Relaxed surfaces of Y2O5C (Cmcm)

Miller indices refer to the conventional cell with roughly a = 3.8 Å, b = 6.8 Å, c = 15.1 Å. A slab's termination, or an adsorbate's site, needn't be the most stable one. Unless it was free, the lattice is the bulk crystal's, which may come from another functional.

A (110) slab (8 C, 40 O and 16 Y atoms), relaxed in r2SCAN+rVV10:
64
Lattice="3.8942 0 0 0 15.0479 0 0 0 28.565" pbc="T T F"
O 1.845 2.622 7.584
O 1.845 4.902 7.584
C 2.341 3.762 7.909
O 3.41 3.762 8.638
O 0.272 8.188 8.915
O 0.272 14.384 8.915
Y 0.278 1.518 8.953
Y 0.278 6.006 8.953
O 2.724 11.286 9.66
Y 2.233 8.796 9.839
Y 2.233 13.776 9.839
O 2.216 1.003 9.978
O 2.216 6.521 9.978
C 3.698 11.286 10.502
O 0.266 10.155 10.915
O 0.266 12.417 10.915
O 0.247 2.629 11.04
O 0.247 4.895 11.04
C 0.783 3.762 11.326
O 1.896 3.762 11.927
O 2.282 8.381 12.065
O 2.282 14.191 12.065
Y 2.296 1.418 12.171
Y 2.296 6.106 12.171
Y 0.356 8.934 13.121
Y 0.356 13.638 13.121
O 0.353 0.87 13.22
O 0.353 6.654 13.22
O 0.843 11.286 13.324
C 1.942 11.286 13.955
O 2.26 2.625 14.306
O 2.26 4.899 14.306
O 2.467 10.149 14.259
O 2.467 12.423 14.259
C 2.784 3.762 14.61
O 3.884 3.762 15.241
O 0.479 8.394 15.345
O 0.479 14.178 15.345
Y 0.476 1.41 15.444
Y 0.476 6.114 15.444
Y 2.43 8.942 16.394
Y 2.43 13.63 16.394
O 2.444 0.857 16.5
O 2.444 6.667 16.5
O 2.831 11.286 16.638
C 0.049 11.286 17.239
O 0.585 10.153 17.525
O 0.585 12.419 17.525
O 0.566 2.631 17.65
O 0.566 4.893 17.65
C 1.028 3.762 18.063
O 2.511 8.527 18.587
O 2.511 14.045 18.587
Y 2.493 1.272 18.726
Y 2.493 6.252 18.726
O 2.003 3.762 18.905
O 0.56 0.664 19.65
O 0.56 6.86 19.65
Y 0.554 9.042 19.612
Y 0.554 13.53 19.612
O 1.317 11.286 19.927
C 2.385 11.286 20.656
O 2.881 10.146 20.981
O 2.881 12.426 20.981

A (100) slab (12 C, 60 O and 24 Y atoms), relaxed in r2SCAN+rVV10:
96
Lattice="6.8246 0 0 0 15.0479 0 0 0 24.6824" pbc="T T F"
O 2.104 3.762 7.013
O 4.72 11.286 7.013
C 0.884 3.762 7.47
C 5.94 11.286 7.47
O 4.492 0.839 7.737
O 0.327 2.63 7.707
O 0.327 4.894 7.707
O 4.492 6.685 7.737
O 2.333 8.363 7.737
O 6.498 10.154 7.707
O 6.498 12.418 7.707
O 2.333 14.209 7.737
Y 2.364 1.335 7.83
Y 2.364 6.189 7.83
Y 4.461 8.859 7.83
Y 4.461 13.712 7.83
O 5.038 3.762 9.296
O 1.787 11.286 9.296
Y 5.756 1.45 9.445
Y 5.756 6.074 9.445
Y 1.069 8.974 9.445
Y 1.069 13.598 9.445
C 3.786 3.762 9.47
C 3.038 11.286 9.47
O 1.133 0.803 9.573
O 3.156 2.643 9.561
O 3.156 4.881 9.561
O 1.133 6.721 9.573
O 5.691 8.327 9.573
O 3.669 10.167 9.561
O 3.669 12.405 9.561
O 5.691 14.245 9.573
O 6.758 2.628 11.259
O 6.758 4.896 11.259
O 0.067 10.152 11.259
O 0.067 12.42 11.259
O 4.516 0.904 11.398
Y 2.278 1.388 11.448
C 0.529 3.762 11.379
Y 2.278 6.136 11.448
O 4.516 6.62 11.398
O 2.309 8.428 11.398
Y 4.547 8.912 11.448
C 6.296 11.286 11.379
Y 4.547 13.66 11.448
O 2.309 14.144 11.398
O 1.772 3.762 11.635
O 5.052 11.286 11.635
O 5.185 3.762 13.047
O 1.64 11.286 13.047
Y 5.69 1.388 13.235
Y 5.69 6.136 13.235
Y 1.134 8.912 13.235
Y 1.134 13.66 13.235
O 1.103 0.904 13.284
C 3.941 3.762 13.303
O 1.103 6.62 13.284
O 5.721 8.428 13.284
C 2.884 11.286 13.303
O 5.721 14.144 13.284
O 3.346 2.628 13.423
O 3.346 4.896 13.423
O 3.479 10.152 13.423
O 3.479 12.42 13.423
O 4.546 0.803 15.109
O 6.568 2.643 15.121
O 6.568 4.881 15.121
O 4.546 6.721 15.109
O 2.279 8.327 15.109
O 0.257 10.167 15.121
O 0.257 12.405 15.121
O 2.279 14.245 15.109
Y 2.344 1.45 15.237
C 0.374 3.762 15.213
Y 2.344 6.074 15.237
Y 4.481 8.974 15.237
C 6.451 11.286 15.213
Y 4.481 13.598 15.237
O 1.626 3.762 15.386
O 5.199 11.286 15.386
O 1.08 0.839 16.946
Y 5.776 1.335 16.853
Y 5.776 6.189 16.853
O 1.08 6.685 16.946
O 5.745 8.363 16.946
Y 1.048 8.859 16.853
Y 1.048 13.712 16.853
O 5.745 14.209 16.946
O 3.739 2.63 16.975
O 3.739 4.894 16.975
O 3.086 10.154 16.975
O 3.086 12.418 16.975
C 4.297 3.762 17.213
C 2.528 11.286 17.213
O 5.517 3.762 17.669
O 1.308 11.286 17.669

A (110) slab (12 C, 60 O and 24 Y atoms), relaxed in r2SCAN+rVV10 with the first 32 atoms held:
96
Lattice="3.8942 0 0 0 15.0479 0 0 0 35.1421" pbc="T T F"
O 2.464 10.148 14.338
O 2.464 12.424 14.338
C 2.791 3.762 14.518
O 0.006 3.762 15.128
Y 0.47 1.404 15.383
Y 0.47 6.12 15.383
O 0.484 8.391 15.39
O 0.484 14.181 15.39
O 2.434 0.867 16.463
O 2.434 6.657 16.463
Y 2.447 8.928 16.47
Y 2.447 13.644 16.47
O 2.912 11.286 16.726
C 0.127 11.286 17.336
O 0.454 2.624 17.516
O 0.454 4.9 17.516
O 0.656 10.148 17.626
O 0.656 12.424 17.626
C 0.982 3.762 17.806
O 2.092 3.762 18.417
Y 2.556 1.404 18.672
Y 2.556 6.12 18.672
O 2.569 8.391 18.679
O 2.569 14.181 18.679
O 0.626 0.867 19.752
O 0.626 6.657 19.752
Y 0.639 8.928 19.759
Y 0.639 13.644 19.759
O 1.103 11.286 20.014
C 2.213 11.286 20.624
O 2.54 2.624 20.804
O 2.54 4.9 20.804
O 1.847 2.621 7.583
O 1.847 4.903 7.583
C 2.344 3.762 7.907
O 3.415 3.762 8.63
Y 0.277 1.508 8.941
Y 0.277 6.016 8.941
O 0.27 8.201 8.921
O 0.27 14.371 8.921
O 2.728 11.286 9.675
Y 2.231 8.809 9.85
Y 2.231 13.763 9.85
O 2.215 0.99 9.965
O 2.215 6.534 9.965
C 3.701 11.286 10.522
O 0.268 10.156 10.936
O 0.268 12.416 10.936
O 0.248 2.626 11.023
O 0.248 4.898 11.023
C 0.789 3.762 11.298
O 1.912 3.762 11.874
Y 2.293 1.405 12.145
Y 2.293 6.119 12.145
O 2.279 8.401 12.081
O 2.279 14.171 12.081
O 0.351 0.847 13.193
O 0.351 6.677 13.193
Y 0.353 8.948 13.153
Y 0.353 13.624 13.153
O 0.863 11.286 13.361
C 1.948 11.286 14.024
O 2.257 2.624 14.237
O 2.257 4.9 14.237
O 2.747 10.148 20.905
O 2.747 12.424 20.905
C 3.056 3.762 21.118
O 0.246 3.762 21.781
O 0.758 8.371 21.949
O 0.758 14.201 21.949
Y 0.756 1.424 21.989
Y 0.756 6.1 21.989
Y 2.71 8.929 22.997
Y 2.71 13.643 22.997
O 2.724 0.877 23.061
O 2.724 6.647 23.061
O 3.092 11.286 23.268
C 0.32 11.286 23.844
O 0.862 10.15 24.119
O 0.862 12.422 24.119
O 0.842 2.632 24.207
O 0.842 4.892 24.207
C 1.303 3.762 24.621
O 2.789 8.514 25.177
O 2.789 14.058 25.177
Y 2.773 1.285 25.292
Y 2.773 6.239 25.292
O 2.275 3.762 25.467
O 0.839 0.677 26.221
O 0.839 6.847 26.221
Y 0.833 9.032 26.201
Y 0.833 13.54 26.201
O 1.589 11.286 26.512
C 2.66 11.286 27.236
O 3.157 10.145 27.559
O 3.157 12.427 27.559
